Relaxed structures: Pnma IrGe(001) on Pm-3m Sr3SnO(100)

4 cells of IrGe(001) on 3 of Sr3SnO(100), with [010] along [011]; the film is strained by +2.2% and −2.1% in the plane and +0.1% along its normal. The learned potential PET-MAD placed the film on the substrate, for up to three pairs of terminations. DFT then relaxed up to 6 Å on each side of the interface, with the rest of the substrate held and the rest of the film rigid, and the same atoms of each slab alone.

The interface (32 Ge, 32 Ir, 9 O, 9 Sn and 27 Sr atoms), relaxed in r2SCAN+rVV10:
109
Lattice="5.1311 5.1311 0 -10.2621 5.1311 0 0 0 40.32" pbc="T T F"
Sr -2.57 2.565 6.887
Sr 2.561 2.565 6.887
Sr -2.57 7.697 6.887
Sn -5.136 5.132 7.246
Sn -0.005 5.132 7.246
Sn 5.126 5.132 7.246
Sr -5.134 2.568 9.631
O -2.569 2.564 9.594
Sr -0.003 2.568 9.631
O 2.562 2.564 9.594
Sr -7.699 5.132 9.628
Sr -2.568 5.132 9.628
Sr 2.563 5.132 9.628
Sr -5.134 7.699 9.631
O -2.569 7.695 9.594
Sn 0 0 12.229
Sr -2.566 2.566 12.229
Sr 2.566 2.566 12.229
Sn -5.131 5.131 12.229
Sn 0 5.131 12.229
Sr -2.566 7.697 12.229
Sr -5.131 2.566 14.794
O -2.566 2.566 14.794
Sr 0 2.566 14.794
O 2.566 2.566 14.794
Sr -7.697 5.131 14.794
Sr -2.566 5.131 14.794
Sr 2.565 5.131 14.794
Sr -5.131 7.697 14.794
O -2.566 7.697 14.794
Sr 2.51 2.621 17.297
Sn -5.104 5.105 17.347
Sr -2.473 7.604 17.322
Sn -0.031 0.031 17.358
Sn 0.007 5.125 17.386
Sr -2.594 2.595 17.509
O 2.558 2.574 19.626
O -2.545 7.678 19.648
Sr -7.694 5.133 19.766
Sr -5.131 7.696 19.767
Sr 0.163 2.52 20.099
O -2.597 2.597 20.116
Sr 2.611 4.971 20.096
Sr -2.616 5.296 20.249
Sr -0.163 7.758 20.25
Ge -2.538 2.54 22.059
Ge 0.105 5.036 22.242
Ge -5.988 5.989 22.216
Ge -4.018 9.155 22.318
Ir -6.734 3.807 23.043
Ir -3.804 6.734 23.034
Ir -0.29 2.538 23.086
Ir 2.596 5.422 23.083
Ir -8.272 6.111 23.299
Ir -6.109 8.279 23.292
Ir -2.102 4.558 23.37
Ir 0.575 7.243 23.376
Ge -0.333 0.339 24.097
Ge 1.834 3.3 24.129
Ge -4.543 4.548 24.135
Ge -1.727 6.858 24.219
Ge -7.304 4.768 25.243
Ge -4.761 7.319 25.233
Ge -0.919 3.466 25.291
Ge 1.676 6.062 25.287
Ir -3.341 3.355 26.035
Ir -7.184 7.195 26.023
Ir -0.721 5.867 26.115
Ir -4.576 9.723 26.133
Ir -1.383 1.39 26.507
Ir 1.193 3.95 26.511
Ir -5.235 5.253 26.509
Ir -2.673 7.806 26.519
Ge 1.093 1.489 27.366
Ge -5.321 2.771 27.366
Ge 3.658 4.054 27.366
Ge -2.756 5.337 27.366
Ge -2.586 2.582 28.383
Ge -0.02 5.147 28.383
Ge -6.434 6.43 28.383
Ge -3.868 8.995 28.383
Ir -0.106 2.673 29.183
Ir -6.519 3.955 29.183
Ir 2.46 5.238 29.183
Ir -3.954 6.521 29.183
Ir -2.033 4.595 29.709
Ir -8.447 5.878 29.709
Ir 0.532 7.161 29.709
Ir -5.881 8.444 29.709
Ge -0.637 0.637 30.491
Ge 1.928 3.202 30.491
Ge -4.486 4.485 30.491
Ge -1.92 7.05 30.491
Ge -0.844 3.418 31.51
Ge -7.258 4.701 31.51
Ge 1.722 5.983 31.51
Ge -4.692 7.266 31.51
Ir -3.273 3.281 32.306
Ir -0.707 5.846 32.306
Ir -7.121 7.129 32.306
Ir -4.556 9.694 32.306
Ir -1.368 1.378 32.746
Ir 1.198 3.944 32.746
Ir -5.216 5.226 32.746
Ir -2.65 7.792 32.746
Ge 1.06 1.512 33.427
Ge -5.354 2.795 33.427
Ge 3.625 4.077 33.427
Ge -2.788 5.36 33.427

The strained slab of Pnma IrGe(001) alone (32 Ge and 32 Ir atoms), relaxed in r2SCAN+rVV10:
64
Lattice="5.1311 5.1311 0 -10.2621 5.1311 0 0 0 25.6" pbc="T T F"
Ge -2.35 2.349 7.177
Ge -6.179 6.178 7.226
Ge -3.994 9.127 7.431
Ge -0.14 5.271 7.465
Ir -0.048 2.77 7.982
Ir -6.677 3.89 8.008
Ir 2.353 5.169 7.969
Ir -3.897 6.676 8.01
Ir -8.351 6.109 8.35
Ir -4.493 2.249 8.364
Ir -2.245 4.493 8.378
Ir -6.103 8.358 8.358
Ge -0.624 0.618 9.115
Ge -4.572 4.573 9.203
Ge -1.781 6.911 9.183
Ge 1.893 3.237 9.357
Ge -0.896 3.445 10.226
Ge -7.317 4.735 10.225
Ge 1.698 6.037 10.218
Ge -4.718 7.322 10.232
Ir -3.329 3.338 11.045
Ir -4.622 9.761 11.029
Ir -0.757 5.899 11.086
Ir -7.159 7.171 11.086
Ir -1.388 1.399 11.501
Ir -5.244 5.249 11.506
Ir -2.686 7.836 11.54
Ir 1.156 3.986 11.565
Ge 1.077 1.502 12.361
Ge -5.337 2.785 12.361
Ge 3.643 4.068 12.361
Ge -2.771 5.35 12.361
Ge -2.601 2.595 13.378
Ge -0.036 5.161 13.378
Ge -6.45 6.443 13.378
Ge -3.884 9.009 13.378
Ir -0.121 2.686 14.178
Ir -6.535 3.969 14.178
Ir 2.444 5.252 14.178
Ir -3.97 6.535 14.178
Ir -2.049 4.609 14.704
Ir -8.463 5.891 14.704
Ir 0.517 7.174 14.704
Ir -5.897 8.457 14.704
Ge -0.653 0.65 15.486
Ge 1.912 3.216 15.486
Ge -4.502 4.498 15.486
Ge -1.936 7.064 15.486
Ge -0.86 3.431 16.505
Ge -7.273 4.714 16.505
Ge 1.706 5.997 16.505
Ge -4.708 7.28 16.505
Ir -3.288 3.294 17.3
Ir -0.723 5.86 17.3
Ir -7.137 7.142 17.3
Ir -4.571 9.708 17.3
Ir -1.383 1.392 17.741
Ir 1.182 3.957 17.741
Ir -5.232 5.24 17.741
Ir -2.666 7.805 17.741
Ge 1.044 1.526 18.422
Ge -5.37 2.808 18.422
Ge 3.61 4.091 18.422
Ge -2.804 5.374 18.422

The interface (32 Ge, 32 Ir, 9 O, 9 Sn and 27 Sr atoms), relaxed in r2SCAN+rVV10:
109
Lattice="5.1311 5.1311 0 -10.2621 5.1311 0 0 0 40.32" pbc="T T F"
Sr -0.008 2.56 7.175
Sr -7.704 5.125 7.166
Sr -2.573 5.125 7.166
Sr 2.558 5.125 7.166
Sr -5.14 7.691 7.175
Sr -0.008 7.691 7.175
O -2.569 2.559 7.34
O -7.7 7.69 7.34
O -2.569 7.69 7.34
Sn -5.133 5.131 9.668
Sn -0.002 5.131 9.668
Sn 5.129 5.131 9.668
Sr -2.569 2.562 9.772
Sr 2.563 2.562 9.772
Sr -2.569 7.693 9.772
Sr -5.131 2.566 12.347
O -2.566 2.566 12.347
Sr 0 2.566 12.347
O 2.566 2.566 12.347
Sr -7.697 5.131 12.347
Sr -2.566 5.131 12.347
Sr 2.565 5.131 12.347
Sr -5.131 7.697 12.347
O -2.566 7.697 12.347
Sn 0 0 14.913
Sr -2.566 2.566 14.913
Sr 2.566 2.566 14.913
Sn -5.131 5.131 14.913
Sn 0 5.131 14.913
Sr -2.566 7.697 14.913
Sr -5.135 7.751 17.291
O -2.58 2.578 17.428
Sr -7.628 5.11 17.367
O -7.67 7.709 17.391
Sr 0.001 2.571 17.455
Sr -2.627 5.078 17.523
Sr 2.553 5.177 17.519
O -2.57 7.636 17.459
Sr 0.001 7.591 17.659
Sn -10.197 5.167 19.64
Sn -5.261 5.072 19.917
Sr -7.506 7.6 19.965
Sr -3.058 7.808 20.093
Sn 0.313 5.043 20.266
Sr -2.288 2.613 20.431
Ge 0.449 1.503 21.988
Ge -3.296 5.341 21.968
Ge 2.705 4.679 22.108
Ge -6.11 3.305 22.154
Ir -1.015 6.011 22.412
Ir -5.113 9.444 22.448
Ir -7.489 7.155 22.841
Ir 0.55 3.757 22.878
Ir -3.817 3.149 23.011
Ir -5.461 5.447 23.074
Ir -3.143 7.686 23.14
Ir -1.652 1.488 23.301
Ge -8.084 4.989 23.831
Ge -1.673 3.924 23.949
Ge 1.001 6.05 23.878
Ge -5.456 7.733 24.093
Ge -1.821 6.622 24.942
Ge 1.891 2.855 24.958
Ge 4.599 5.313 25.011
Ge -4.505 4.181 25.077
Ir -0.469 2.686 25.787
Ir -6.915 3.95 25.774
Ir 2.114 5.243 25.833
Ir -4.274 6.541 25.824
Ir -8.769 5.896 26.233
Ir 0.196 7.196 26.233
Ir -2.377 4.596 26.274
Ir -6.266 8.423 26.311
Ge -2.467 2.125 27.104
Ge 0.098 4.69 27.104
Ge -6.316 5.973 27.104
Ge -3.75 8.539 27.104
Ge 0.268 1.935 28.121
Ge -6.146 3.218 28.121
Ge 2.834 4.5 28.121
Ge -3.58 5.783 28.121
Ir -3.666 3.309 28.921
Ir -1.1 5.874 28.921
Ir -7.514 7.157 28.921
Ir -4.948 9.723 28.921
Ir -1.745 1.383 29.447
Ir 0.821 3.949 29.447
Ir -5.593 5.231 29.447
Ir -3.028 7.797 29.447
Ge -1.632 3.838 30.23
Ge -8.046 5.121 30.23
Ge 0.934 6.404 30.23
Ge -5.48 7.687 30.23
Ge 2.01 2.771 31.248
Ge -4.404 4.054 31.248
Ge 4.575 5.337 31.248
Ge -1.838 6.62 31.248
Ir -0.419 2.634 32.044
Ir -6.833 3.917 32.044
Ir 2.147 5.2 32.044
Ir -4.267 6.482 32.044
Ir -2.362 4.58 32.484
Ir -8.776 5.862 32.484
Ir 0.203 7.145 32.484
Ir -6.21 8.428 32.484
Ge -2.5 2.148 33.165
Ge 0.065 4.714 33.165
Ge -6.348 5.996 33.165
Ge -3.783 8.562 33.165
